Relaxed surfaces of Ti2Pd5 (C2/c)

Miller indices refer to the conventional cell with roughly a = 12.7 Å, b = 4.7 Å, c = 7.2 Å, beta = 95.0°. A slab's termination, or an adsorbate's site, needn't be the most stable one. Unless it was free, the lattice is the bulk crystal's, which may come from another functional.

A (100) slab (20 Pd and 8 Ti atoms), relaxed in r2SCAN:
28
Lattice="4.6905 0 0 0 7.2049 0 0 0 26.2906" pbc="T T F"
Pd 0.818 2.059 7.445
Pd 3.873 5.661 7.445
Pd 3.237 3.115 8.475
Pd 1.453 6.717 8.475
Ti 3.794 0.621 8.916
Ti 0.896 4.224 8.916
Pd 1.369 1.784 10.02
Pd 3.321 5.387 10.02
Ti 3.761 2.94 11.1
Ti 0.93 6.542 11.1
Pd 3.244 0.45 11.603
Pd 1.447 4.052 11.603
Pd 0.841 1.536 12.675
Pd 3.85 5.139 12.675
Pd 3.186 2.642 13.616
Pd 1.505 6.244 13.616
Pd 3.792 0.126 14.687
Pd 0.899 3.728 14.687
Ti 1.415 1.239 15.191
Ti 3.275 4.841 15.191
Pd 3.714 2.394 16.27
Pd 0.976 5.996 16.27
Ti 1.449 3.557 17.375
Ti 3.242 7.159 17.375
Pd 0.892 1.063 17.815
Pd 3.798 4.666 17.815
Pd 3.163 2.119 18.846
Pd 1.528 5.722 18.846

A (201) slab (30 Pd and 12 Ti atoms), relaxed in r2SCAN:
42
Lattice="4.6905 0 0 -2.3452 9.9902 0 0 0 26.3296" pbc="T T F"
Ti 1.358 1.057 7.538
Pd 3.672 2.628 7.523
Pd -0.825 5.454 7.515
Pd 1.509 6.957 7.492
Pd -0.861 8.372 7.539
Ti 1.514 4.312 7.73
Pd 1.387 9.886 7.652
Pd 0.928 2.606 9.579
Ti 0.874 8.211 9.622
Ti 3.299 1.423 9.845
Pd 3.227 4.11 9.782
Pd 0.863 5.557 9.828
Pd -1.411 9.808 9.756
Pd -1.453 7.058 9.968
Pd 1.448 9.774 11.836
Pd 1.502 1.286 11.991
Ti -0.931 5.436 11.952
Pd 1.372 7.026 12.036
Pd 3.844 2.716 12.067
Pd 1.449 4.239 12.198
Ti -0.914 8.6 12.174
Pd -1.449 6.984 14.132
Ti 0.914 2.623 14.156
Pd 3.319 4.197 14.293
Pd 0.847 8.507 14.263
Pd -1.502 9.936 14.338
Ti 0.931 5.787 14.378
Pd 3.243 1.448 14.494
Pd 1.453 4.165 16.361
Pd -0.863 5.666 16.502
Pd 1.464 7.112 16.548
Ti 1.391 9.8 16.485
Pd 1.411 1.415 16.574
Ti 3.817 3.012 16.708
Pd -0.928 8.617 16.75
Ti -1.514 6.911 18.599
Pd 3.304 1.336 18.678
Ti 0.987 0.175 18.792
Pd 0.861 2.851 18.79
Pd 3.181 4.265 18.838
Pd 0.825 5.769 18.815
Pd 1.019 8.595 18.806

A (110) slab (30 Pd and 12 Ti atoms), relaxed in r2SCAN:
42
Lattice="6.7154 0 0 -0.6178 7.1783 0 0 0 27.3312" pbc="T T F"
Pd 5.595 3.982 7.491
Pd 4.443 1.261 7.622
Pd 0.352 1.763 8.046
Ti 5.419 6.512 8.18
Pd 1.445 6.872 8.464
Ti 1.009 4.361 8.879
Pd 3.518 4.914 9.025
Pd 2.624 2.311 9.391
Ti 5.175 2.774 9.716
Pd 4.629 0.236 10.125
Ti 0.686 0.685 10.494
Pd 5.764 5.316 10.562
Pd 1.718 5.813 10.97
Pd 0.734 3.207 11.209
Pd 3.732 3.797 11.688
Pd 2.74 1.201 11.956
Pd 5.404 1.684 12.353
Ti 3.826 6.301 12.459
Pd -0.208 6.741 12.86
Ti 6.041 4.183 13.206
Pd 1.873 4.744 13.5
Pd 0.949 2.153 13.831
Ti 3.496 2.714 14.125
Pd 3.03 0.155 14.471
Ti 5.711 0.596 14.872
Pd 4.132 5.212 14.978
Pd 0.081 5.695 15.376
Pd 5.805 3.099 15.643
Pd 2.088 3.689 16.122
Pd 1.103 1.083 16.361
Pd 3.773 1.58 16.769
Ti 2.136 6.211 16.837
Pd 4.908 6.661 17.206
Ti 4.362 4.122 17.615
Pd 0.198 4.585 17.94
Pd 6.019 1.982 18.307
Ti 1.812 2.535 18.453
Pd 1.376 0.025 18.867
Ti 4.118 0.384 19.151
Pd 2.47 5.133 19.285
Pd 5.094 5.635 19.71
Pd 3.942 2.914 19.84

A (010) slab (50 Pd and 20 Ti atoms), relaxed in r2SCAN:
70
Lattice="7.2049 0 0 1.1516 12.5323 0 0 0 24.7497" pbc="T T F"
Pd 5.167 2.67 7.401
Pd 6.792 9.862 7.401
Pd 7.316 4.748 7.458
Pd 4.643 7.784 7.458
Ti 3.033 1.077 7.619
Pd 2.377 6.266 7.623
Ti 1.722 11.455 7.619
Pd 0.485 1.629 7.887
Pd 2.611 3.573 7.944
Pd 2.143 8.959 7.944
Pd 4.269 10.903 7.887
Pd 5.404 0 7.984
Ti 4.846 5.125 8.026
Ti 7.113 7.407 8.026
Pd 6.249 3.607 9.723
Pd 5.71 8.926 9.723
Pd 1.801 0 9.781
Pd 4.049 1.641 9.81
Ti 1.203 5.192 9.787
Ti 3.551 7.341 9.787
Pd 7.91 10.891 9.81
Ti 6.578 1.08 10.224
Ti 5.381 11.452 10.224
Pd 1.529 2.671 10.321
Pd 3.71 4.63 10.305
Pd 5.979 6.266 10.252
Pd 1.044 7.902 10.305
Pd 3.225 9.861 10.321
Ti 2.972 1.081 12.143
Pd 5.169 2.672 12.066
Pd 7.315 4.679 12.129
Pd 4.644 7.854 12.129
Pd 6.789 9.861 12.066
Ti 1.782 11.451 12.143
Pd 2.377 6.266 12.159
Pd 5.404 0 12.59
Pd 0.466 1.587 12.62
Ti 4.808 5.185 12.606
Ti 7.151 7.347 12.606
Pd 4.288 10.945 12.62
Pd 2.611 3.594 12.684
Pd 2.143 8.938 12.684
Pd 4.071 1.636 14.445
Pd 6.252 3.595 14.429
Pd 5.707 8.937 14.429
Pd 7.888 10.896 14.445
Pd 1.801 0 14.498
Ti 1.202 5.186 14.526
Ti 3.552 7.346 14.526
Pd 3.732 4.625 14.94
Pd 1.022 7.907 14.94
Ti 6.578 1.074 14.963
Pd 1.531 2.66 15.027
Pd 5.979 6.266 14.969
Pd 3.223 9.873 15.027
Ti 5.381 11.458 14.963
Ti 2.935 1.141 16.724
Ti 1.819 11.391 16.724
Pd 5.17 2.693 16.805
Pd 2.377 6.266 16.766
Pd 6.789 9.839 16.805
Pd 7.296 4.637 16.862
Pd 4.663 7.896 16.862
Pd 5.404 0 17.127
Ti 4.748 5.189 17.131
Ti 7.211 7.343 17.131
Pd 0.465 1.518 17.292
Pd 2.614 3.596 17.349
Pd 2.14 8.936 17.349
Pd 4.289 11.014 17.292

A (11-3) slab (50 Pd and 20 Ti atoms), relaxed in r2SCAN:
70
Lattice="6.7154 0 0 1.1833 14.8092 0 0 0 23.5567" pbc="T T F"
Pd 5.239 13.558 7.329
Pd 0.242 2.962 7.416
Pd 7.326 11.811 7.38
Pd 2.279 0.943 7.456
Pd 3.724 7.564 7.495
Ti 1.841 9.457 7.545
Pd 3.108 4.716 7.565
Ti 5.661 5.299 7.59
Pd 1.145 6.73 7.615
Pd 4.161 10.802 7.621
Pd 6.338 0.255 7.656
Pd 6.154 8.896 7.664
Ti 4.405 2.36 7.753
Ti 2.853 13.173 7.807
Pd 4.241 0.575 9.515
Pd 2.485 2.736 9.484
Pd 0.695 4.738 9.461
Pd 5.548 6.867 9.53
Pd 2.202 11.213 9.518
Ti 6.972 13.276 9.497
Ti 2.848 6.237 9.635
Ti 4.127 9.128 9.597
Pd 6.262 10.646 9.737
Ti 6.656 2.093 9.759
Pd 4.762 4.196 9.753
Pd 1.392 8.475 9.785
Pd 4.441 12.682 9.829
Pd 2.53 14.694 9.875
Ti 4.104 2.271 11.581
Pd 2.744 4.537 11.649
Pd 0.844 6.466 11.629
Pd 5.791 8.633 11.592
Pd 5.99 0.307 11.696
Pd 3.845 10.686 11.672
Ti 1.177 10.139 11.802
Ti 2.425 12.931 11.755
Pd 1.574 1.794 11.928
Pd 6.39 3.723 11.908
Pd 3.144 7.953 11.861
Pd 6.472 12.384 11.885
Ti 5.03 5.989 11.976
Pd 4.527 14.437 11.964
Pd 1.072 8.376 13.682
Pd 5.877 10.388 13.727
Pd 4.372 4.064 13.804
Ti 2.478 6.167 13.798
Pd 4.056 12.424 13.82
Pd 2.21 14.594 13.771
Ti 6.286 2.023 13.921
Pd 3.586 1.393 14.026
Pd 4.893 7.686 14.042
Pd 1.4 11.856 14.039
Ti 6.19 13.942 13.959
Pd 1.724 3.522 14.096
Pd 6.649 5.524 14.073
Ti 3.346 9.793 14.059
Ti 7.465 9.896 15.75
Ti 4.729 5.9 15.804
Pd 1.274 1.53 15.941
Pd 2.797 8.005 15.901
Pd 6.157 12.267 15.936
Pd 4.164 14.174 15.892
Ti 3.473 2.961 15.967
Pd 6.027 3.544 15.992
Ti 1.762 13.612 16.011
Pd 5.41 0.696 16.061
Pd 2.177 5.298 16.141
Pd 6.856 7.318 16.101
Pd 5.078 9.512 16.228
Pd 2.991 11.258 16.177

A (51-1) slab (50 Pd and 20 Ti atoms), relaxed in r2SCAN:
70
Lattice="8.5971 0 0 -1.7169 11.3913 0 0 0 23.926" pbc="T T F"
Pd 7.304 2.946 7.515
Pd 0.841 4.617 7.567
Pd 3.092 6.259 7.57
Pd -0.789 9.8 7.597
Ti 1.344 11.234 7.563
Ti 7.521 0.245 7.69
Pd 5.179 1.276 7.702
Pd 3.607 9.907 7.743
Pd 1.178 1.548 7.845
Pd 3.363 3.422 7.77
Pd 5.593 5.134 7.759
Pd -0.835 6.903 7.798
Ti 5.304 7.786 7.773
Ti 1.446 8.167 7.994
Ti 5.522 3.199 9.47
Pd 5.722 9.689 9.46
Pd 3.464 7.956 9.645
Pd 3.286 1.508 9.708
Ti 1.529 3.555 9.667
Pd 1.262 6.302 9.728
Pd 7.698 4.613 9.799
Pd 1.698 10.09 9.824
Pd 7.852 1.797 9.856
Ti -0.682 11.136 9.884
Pd 5.911 6.749 9.984
Pd -0.483 8.419 9.979
Ti 5.603 0.084 10.052
Pd 3.721 4.981 10.065
Pd 1.376 1.604 11.682
Ti -0.513 6.452 11.714
Pd 6.041 11.211 11.747
Pd 3.852 9.544 11.825
Pd 5.986 1.983 11.907
Pd 5.875 4.785 11.855
Ti 4.058 6.796 11.938
Ti 3.619 3.052 11.988
Pd 1.691 7.865 12.019
Pd 3.826 0.304 12.101
Pd 1.802 5.063 12.071
Ti -0.407 3.396 12.212
Pd 6.301 8.244 12.244
Pd -0.081 10.028 12.179
Pd 8.16 1.429 13.947
Pd 1.766 3.099 13.942
Pd 3.956 4.867 13.861
Ti 2.074 9.764 13.874
Ti 6.642 10.103 14.042
Pd -0.021 5.235 14.127
Pd -0.174 8.051 14.07
Pd 4.262 11.15 14.102
Pd 6.416 3.546 14.198
Pd 4.391 8.34 14.218
Pd 4.213 1.892 14.281
Ti 6.148 6.293 14.259
Pd 1.955 0.16 14.466
Ti 2.155 6.649 14.456
Ti 6.232 1.682 15.932
Pd -0.085 2.945 16.128
Pd 6.499 8.3 16.081
Ti 2.373 2.062 16.153
Pd 2.085 4.715 16.167
Pd 4.315 6.426 16.156
Pd 2.498 8.572 16.224
Ti 0.156 9.604 16.236
Pd 2.354 11.333 16.183
Pd 8.466 0.048 16.328
Pd 4.585 3.589 16.356
Pd 6.836 5.231 16.359
Pd 0.373 6.902 16.411
Ti 4.616 10.006 16.363

A (31-2) slab (50 Pd and 20 Ti atoms), relaxed in r2SCAN:
70
Lattice="9.4185 0 0 -2.0117 9.2223 0 0 0 25.6601" pbc="T T F"
Pd 3.812 0.972 7.611
Pd -0.255 2.085 7.571
Pd 0.27 4.875 7.597
Pd 0.996 7.535 7.629
Ti 5.965 8.867 7.612
Pd 5.226 6.172 7.672
Ti 4.733 3.459 7.833
Pd 7.771 7.119 8.206
Pd 6.478 1.675 8.344
Pd 7.098 4.326 8.345
Pd 2.209 3.185 8.351
Ti 2.729 5.787 8.448
Pd 3.66 8.269 8.406
Ti 1.485 0.364 8.562
Ti -0.214 3.502 9.742
Pd 8.504 0.708 9.882
Pd 4.179 2.135 10.003
Pd 4.821 4.783 10.007
Pd 1.451 8.715 10.035
Pd 0.736 5.973 10.058
Ti 5.849 7.204 10.056
Ti 5.967 0.375 10.709
Pd 1.539 1.678 10.74
Pd -1.129 8.098 10.746
Pd 7.554 5.46 10.837
Pd 6.949 2.809 10.893
Pd 3.293 6.908 10.861
Ti 2.54 4.103 11.007
Ti 0.918 7.346 12.246
Pd 6.006 8.683 12.298
Pd 4.63 3.347 12.441
Pd 0.22 4.561 12.354
Pd 3.992 0.569 12.463
Ti -0.41 1.897 12.48
Pd 5.35 6.03 12.459
Pd 1.334 0.08 13.201
Pd 2.054 2.763 13.219
Ti 7.093 4.213 13.18
Pd 2.692 5.541 13.197
Pd 6.464 1.549 13.306
Pd -1.334 6.65 13.362
Ti 3.754 7.987 13.414
Ti 4.143 2.007 14.653
Pd 8.548 0.65 14.823
Pd -0.266 3.302 14.767
Pd 1.379 8.425 14.799
Pd 5.145 4.433 14.92
Pd 5.801 7.235 14.914
Ti 0.716 5.735 14.951
Pd 5.947 0.137 15.602
Pd 3.221 6.617 15.625
Ti -1.177 8.129 15.604
Pd 1.863 1.327 15.653
Pd 2.504 3.975 15.657
Pd 7.598 5.402 15.778
Ti 6.897 2.608 15.918
Ti 5.198 5.746 17.098
Ti 3.955 0.324 17.213
Pd 9.004 1.784 17.315
Pd 4.474 2.925 17.31
Pd 0.206 4.435 17.316
Pd 1.012 7.063 17.254
Pd 6.319 8.213 17.454
Ti 1.951 2.651 17.828
Pd 2.872 5.138 18.049
Ti -1.293 6.465 18.048
Pd 3.676 7.797 18.031
Pd -0.555 9.161 17.989
Pd 6.413 1.236 18.063
Pd 6.939 4.025 18.089

A (11-1) slab (30 Pd and 12 Ti atoms), relaxed in r2SCAN:
42
Lattice="6.7154 0 0 -2.2559 8.2959 0 0 0 25.9533" pbc="T T F"
Pd 4.014 4.946 7.662
Pd 4.747 0.713 7.88
Ti 0.544 1.417 8.232
Pd 1.841 6.387 8.34
Ti -0.505 5.743 8.596
Pd 2.814 2.532 8.7
Pd 5.455 3.124 8.975
Pd 0.039 8.188 9.338
Pd 4.19 7.436 9.355
Pd 1.032 4.189 9.912
Ti 3.482 4.925 10.059
Ti 4.47 0.974 10.336
Pd 0.36 1.584 10.644
Pd -0.844 5.982 11.052
Pd 2.078 6.791 11.117
Pd 3.052 2.854 11.538
Ti 5.697 3.508 11.803
Pd 2.459 0.196 12.133
Ti 4.406 7.83 12.201
Pd 1.132 4.634 12.654
Pd 3.767 5.297 12.811
Pd 4.749 1.323 13.142
Pd 0.669 1.986 13.3
Pd -0.658 6.424 13.821
Ti 1.855 7.085 13.752
Ti 2.82 3.112 14.15
Pd 5.465 3.766 14.415
Pd 4.183 8.125 14.836
Pd 2.645 0.638 14.902
Pd 1.441 5.035 15.309
Ti 4.047 5.646 15.618
Ti 5.035 1.695 15.894
Pd 0.769 2.43 16.042
Pd -0.493 6.728 16.615
Pd 2.07 7.48 16.598
Pd 3.061 3.495 16.978
Pd -1.013 4.087 17.254
Ti 2.306 0.877 17.358
Pd -0.04 0.233 17.613
Ti 1.257 5.203 17.722
Pd 3.77 5.907 18.073
Pd 4.502 1.674 18.292

A (221) slab (50 Pd and 20 Ti atoms), relaxed in r2SCAN:
70
Lattice="6.7154 0 0 0.4025 15.1486 0 0 0 23.7265" pbc="T T F"
Pd 5.682 8.337 7.411
Pd 3.573 10.446 7.401
Pd 4.34 1.735 7.548
Pd 2.436 3.934 7.546
Pd 0.672 6.094 7.464
Ti 6.338 14.933 7.587
Ti 2.099 12.669 7.734
Pd 3.408 6.531 7.787
Pd 4.593 13.003 7.862
Pd 2.403 15.122 7.902
Pd 0.294 2.111 8.03
Pd 5.371 4.319 7.979
Ti 1.605 8.456 8.028
Ti 6.029 10.77 8.136
Ti 5.467 6.538 9.341
Pd 1.697 10.725 9.338
Pd 6.764 13.017 9.424
Ti 1 4.295 9.542
Pd 3.757 8.652 9.468
Pd 2.557 2.127 9.596
Pd 4.964 15.146 9.663
Ti 5.136 2.573 9.933
Pd 3.556 4.739 9.962
Pd 1.477 6.848 9.97
Pd 2.707 13.33 10.049
Pd 6.399 8.965 10.084
Ti 0.626 0.321 10.159
Pd 4.704 11.21 10.175
Pd 5.795 4.744 11.498
Pd 0.688 2.524 11.551
Pd 4.1 6.939 11.642
Pd 2.007 9.039 11.568
Ti 0.366 11.152 11.584
Ti 4.855 13.426 11.598
Pd 2.706 0.383 11.71
Pd 1.753 5.078 12.016
Ti 6.722 7.184 12.129
Ti 4.496 9.457 12.143
Pd 0.762 13.67 12.084
Pd 5.38 0.717 12.229
Pd 3.771 2.937 12.176
Pd 2.855 11.571 12.159
Ti 3.833 5.14 13.567
Pd 6.874 9.4 13.552
Pd 5.178 11.644 13.643
Pd 2.155 7.28 13.678
Pd 0.903 0.722 13.764
Ti 6.039 2.889 13.793
Pd 3.385 13.761 13.757
Pd 1.903 3.335 14.131
Pd 6.614 5.463 14.064
Ti 3.46 1.166 14.184
Pd 4.813 7.592 14.302
Pd 1.105 11.958 14.259
Pd 3.165 9.884 14.388
Ti 6.11 14.072 14.386
Ti 5.549 9.84 15.591
Pd 5.804 1.143 15.747
Pd 4.166 3.35 15.696
Ti 3.257 12.154 15.699
Pd 2.459 5.487 15.825
Pd 0.269 7.606 15.865
Pd 1.454 14.079 15.939
Ti 2.763 7.941 15.992
Ti 5.24 5.677 16.14
Pd 2.024 1.527 16.181
Pd 0.119 3.726 16.178
Pd 1.289 10.164 16.326
Pd 5.896 12.273 16.316
Pd 4.19 14.515 16.263

A (101) slab (40 Pd and 16 Ti atoms), relaxed in r2SCAN:
56
Lattice="4.6905 0 0 0 15.0628 0 0 0 26.6889" pbc="T T F"
Pd 1.179 0.918 7.529
Ti 3.597 14.631 7.941
Ti 3.41 7.108 8.012
Pd 1.038 6.082 8.347
Pd 1.297 13.43 8.362
Pd 3.273 4.543 8.617
Pd 3.721 11.974 8.676
Pd 0.906 3.192 9.04
Pd 1.391 10.584 9.017
Pd 3.288 1.668 9.286
Pd 3.735 9.163 9.322
Ti 0.959 0.551 10
Ti 1.363 8.109 9.976
Pd 3.243 14.048 10.34
Pd 3.821 6.5 10.379
Ti 1.553 4.947 10.688
Ti 0.808 12.449 10.69
Pd 3.862 3.921 11.329
Pd 3.165 11.474 11.362
Pd 1.536 2.454 11.655
Pd 0.802 9.991 11.671
Pd 3.858 1.047 12.01
Pd 3.168 8.589 12.018
Pd 0.897 7.131 12.36
Pd 1.449 14.629 12.374
Ti 3.26 6.091 13.012
Ti 3.762 13.609 13.022
Pd 1.014 4.547 13.325
Pd 1.331 12.052 13.364
Ti 3.273 2.99 13.667
Ti 3.776 10.508 13.677
Pd 0.896 1.97 14.315
Pd 1.448 9.468 14.329
Pd 3.178 0.489 14.679
Pd 3.868 8.009 14.671
Pd 1.544 6.607 15.018
Pd 0.81 14.144 15.034
Pd 3.871 5.124 15.327
Pd 3.174 12.677 15.359
Ti 1.537 4.15 15.999
Ti 0.792 11.652 16.001
Pd 3.793 2.551 16.349
Pd 3.215 10.098 16.31
Ti 1.386 0.984 16.689
Ti 0.982 8.489 16.713
Pd 3.301 7.436 17.366
Pd 3.748 14.93 17.403
Pd 1.44 13.407 17.648
Pd 0.954 6.015 17.672
Pd 3.315 4.625 18.013
Pd 3.763 12.055 18.071
Pd 1.048 3.169 18.327
Pd 1.307 10.516 18.342
Ti 3.438 1.967 18.748
Ti 3.626 9.491 18.677
Pd 1.166 0.618 19.16

A (310) slab (40 Pd and 16 Ti atoms), relaxed in r2SCAN:
56
Lattice="7.2049 0 0 0.5758 9.4216 0 0 0 26.7789" pbc="T T F"
Pd 0.659 6.053 7.619
Ti 5.471 6.971 7.664
Pd 2.151 3.585 7.82
Pd 6.566 9.335 8.082
Pd 4.632 2.266 8.248
Pd 3.245 5.993 8.471
Ti 1.706 8.24 8.612
Pd 5.68 4.718 8.782
Ti 7.179 2.482 8.868
Pd 2.274 1.361 9.297
Pd 4.218 8.403 9.291
Pd 6.745 7.201 9.776
Pd 0.982 4.595 10.046
Ti 3.492 3.823 10.058
Pd 0.093 0.293 10.485
Ti 4.829 1.011 10.482
Pd 2.088 7.068 10.807
Pd 5.964 3.447 11.163
Pd 4.605 5.914 11.181
Pd 2.61 0.019 11.685
Ti 1.221 2.373 11.688
Ti 7.104 5.932 12.017
Pd 5.694 8.322 12.001
Pd 3.715 2.429 12.408
Pd 2.374 4.894 12.435
Pd 6.235 1.285 12.816
Ti 3.557 7.329 13.189
Pd 1.037 8.06 13.155
Pd 7.32 3.778 13.624
Ti 4.8 4.509 13.59
Pd 1.545 1.131 13.963
Pd 5.982 6.944 14.344
Pd 4.642 9.408 14.371
Pd 2.663 3.516 14.778
Ti 1.253 5.906 14.762
Ti 6.56 0.043 15.091
Pd 5.171 2.397 15.094
Pd 3.752 5.924 15.598
Pd 2.393 8.391 15.616
Pd 6.268 4.77 15.971
Ti 2.952 1.405 16.297
Pd 0.483 2.123 16.294
Pd 7.374 7.243 16.733
Ti 4.865 8.015 16.721
Pd 1.612 4.637 17.002
Pd 5.507 1.055 17.481
Pd 4.138 3.435 17.488
Ti 1.177 9.355 17.911
Pd 2.677 7.12 17.997
Ti 6.65 3.597 18.167
Pd 5.111 5.845 18.308
Pd 3.149 0.15 18.531
Pd 1.79 2.503 18.697
Pd 6.205 8.253 18.959
Ti 2.886 4.867 19.115
Pd 0.492 5.785 19.16

A (111) slab (30 Pd and 12 Ti atoms), relaxed in r2SCAN:
42
Lattice="6.7154 0 0 1.0203 8.5364 0 0 0 25.471" pbc="T T F"
Pd 1.159 0.028 7.534
Pd 7.088 6.529 7.726
Pd 3.951 0.382 7.963
Pd 6.293 2.286 7.988
Pd 4.168 4.273 8.391
Ti 2.219 2.221 8.634
Ti 2.622 6.366 9.063
Ti 6.685 4.484 9.173
Ti 6.05 0.037 9.432
Pd 5.107 6.632 9.536
Pd 4.373 2.085 10.049
Pd 2.077 0.161 10.109
Pd 2.322 4.132 10.389
Pd 0.304 2.197 10.729
Pd 7.386 6.294 11.067
Pd 5.351 4.363 11.303
Pd 3.328 6.456 11.675
Pd 5.692 8.387 11.693
Pd 2.619 1.916 12.165
Ti 1.648 8.48 12.313
Ti 0.985 3.986 12.668
Ti 5.112 2.168 12.803
Ti 5.47 6.212 13.158
Pd 3.479 4.239 13.306
Pd 1.426 6.304 13.778
Pd 3.79 8.235 13.796
Pd 0.747 1.792 14.168
Pd 6.447 8.397 14.404
Pd 5.793 3.958 14.742
Pd 3.775 2.023 15.082
Pd 1.724 4.07 15.422
Pd 4.021 5.994 15.362
Pd 2.011 8.059 15.935
Ti 6.763 6.118 16.039
Ti 6.128 1.671 16.298
Ti 4.496 8.325 16.408
Ti 3.879 3.933 16.837
Pd 1.929 1.882 17.08
Pd 6.52 3.869 17.483
Pd 2.146 5.773 17.508
Pd 6.746 8.162 17.745
Pd 4.938 6.127 17.937

A (31-1) slab (40 Pd and 16 Ti atoms), relaxed in r2SCAN with the first 22 atoms held:
56
Lattice="8.5971 0 0 -4.276 8.392 0 0 0 26.1284" pbc="T T F"
Ti 4.075 5.763 10.844
Pd 1.687 6.759 11.183
Pd 8.124 0.041 11.47
Pd -2.306 7.072 11.534
Pd 4.19 0.413 11.888
Pd 1.725 1.654 11.864
Pd 3.945 3.387 12.219
Pd 6.388 2.026 12.283
Pd -0.048 3.7 12.569
Ti 6.162 4.696 12.908
Ti 2.141 4.98 13.227
Pd -0.158 6.427 13.22
Pd 4.356 6.647 13.467
Ti 2.057 8.093 13.46
Ti -1.963 8.378 13.78
Pd -0.075 0.982 14.118
Pd 2.086 2.655 14.405
Pd 4.529 1.295 14.469
Pd 6.749 3.028 14.823
Pd 4.284 4.268 14.8
Pd 0.35 4.641 15.218
Pd -2.093 6.002 15.154
Pd 3.551 1.508 7.503
Pd 7.802 1.515 7.711
Ti 1.404 8.141 7.664
Ti 5.641 2.849 7.884
Ti 1.495 3.176 8.014
Pd -0.817 4.189 8.309
Pd 1.317 5.808 8.511
Pd 3.722 4.414 8.561
Pd -2.687 6.18 8.932
Pd 3.475 7.416 8.877
Pd 1.383 0.759 9.172
Pd -0.516 7.777 9.278
Pd 5.955 1.055 9.767
Ti 3.553 2.059 10.012
Ti -0.395 2.346 10.254
Pd 5.869 3.812 10.305
Pd 1.781 4.035 10.518
Ti -0.519 5.503 10.555
Pd 2.538 6.28 15.529
Ti 0.107 7.281 15.883
Pd 6.633 0.604 16.097
Ti 4.704 7.613 16.214
Ti 0.298 2.347 16.342
Pd 2.629 0.88 16.406
Ti 4.813 2.622 16.686
Pd 2.463 3.663 16.931
Pd 4.713 5.264 17.324
Pd -1.483 3.873 17.475
Pd 0.741 5.72 17.694
Pd -1.73 6.903 17.748
Pd 4.738 0.331 18.092
Pd 2.948 7.287 18.135
Pd 0.791 0.684 18.313
Ti 7.038 1.458 18.407
